Relaxed surfaces of V2O5 (Pnma)

Miller indices refer to the conventional cell with roughly a = 8.2 Å, b = 6.4 Å, c = 7.3 Å. A slab's termination, or an adsorbate's site, needn't be the most stable one. Unless it was free, the lattice is the bulk crystal's, which may come from another functional.

A (201) slab (60 O and 24 V atoms), relaxed in r2SCAN:
84
Lattice="6.4555 0 0 0 17.0075 0 0 0 25.9384" pbc="T T F"
O 4.842 3.06 6.988
O 4.842 16.906 7.163
O 1.614 15.185 7.508
O 4.842 10.036 8.124
V 4.842 3.22 8.544
V 4.842 16.86 8.718
O 0.056 3.917 8.967
O 3.172 3.917 8.967
O 4.842 14.856 9.011
V 1.614 15.809 8.955
O 4.842 1.656 9.209
O 0.148 16.725 9.229
O 3.079 16.725 9.229
O 1.614 10.711 9.347
V 4.842 9.132 9.396
O 3.365 12.572 9.432
O 6.318 12.572 9.432
O 0.058 8.425 9.524
O 3.17 8.425 9.524
V 1.614 3.898 9.794
V 4.842 13.412 9.796
V 1.614 9.205 9.981
V 1.614 12.671 10.039
O 1.614 14.424 10.132
O 1.614 2.685 10.825
O 1.614 5.369 10.842
O 4.842 10.238 10.78
O 4.842 6.657 11.003
O 4.842 13.782 11.491
O 1.614 9.459 11.648
O 1.614 12.228 11.571
O 4.842 16.414 11.61
V 4.842 10.063 12.523
V 1.614 5.655 12.552
V 4.842 6.599 12.569
V 4.842 15.215 12.616
O 4.842 4.64 12.672
O 0.231 14.956 12.866
O 2.996 14.956 12.866
O 1.614 0.366 12.975
O 3.428 2.269 12.959
O 6.255 2.269 12.959
O 0.2 6.514 12.979
O 3.027 6.514 12.979
O 4.842 8.417 12.963
O 3.459 10.834 13.072
O 6.224 10.834 13.072
O 1.614 4.143 13.267
V 1.614 10.576 13.322
V 1.614 2.184 13.369
V 4.842 3.128 13.387
V 1.614 15.727 13.415
O 1.614 9.376 14.328
O 4.842 16.331 14.29
O 1.614 12.008 14.447
O 4.842 13.562 14.368
O 1.614 2.125 14.935
O 4.842 3.413 15.096
O 4.842 6.098 15.113
O 1.614 15.553 15.158
O 4.842 11.366 15.806
V 4.842 13.119 15.9
V 4.842 16.585 15.957
V 4.842 4.884 16.144
V 1.614 12.378 16.143
O 3.286 0.357 16.415
O 6.398 0.357 16.415
O 0.137 13.219 16.507
O 3.091 13.219 16.507
V 1.614 16.658 16.542
O 4.842 15.079 16.591
O 1.614 7.127 16.729
O 3.376 9.066 16.709
O 6.307 9.066 16.709
O 1.614 10.934 16.927
O 3.284 4.865 16.971
O 6.399 4.865 16.971
V 4.842 9.981 16.983
V 1.614 8.931 17.22
V 1.614 5.562 17.394
O 1.614 15.754 17.814
O 4.842 10.605 18.43
O 1.614 8.884 18.775
O 1.614 5.723 18.951
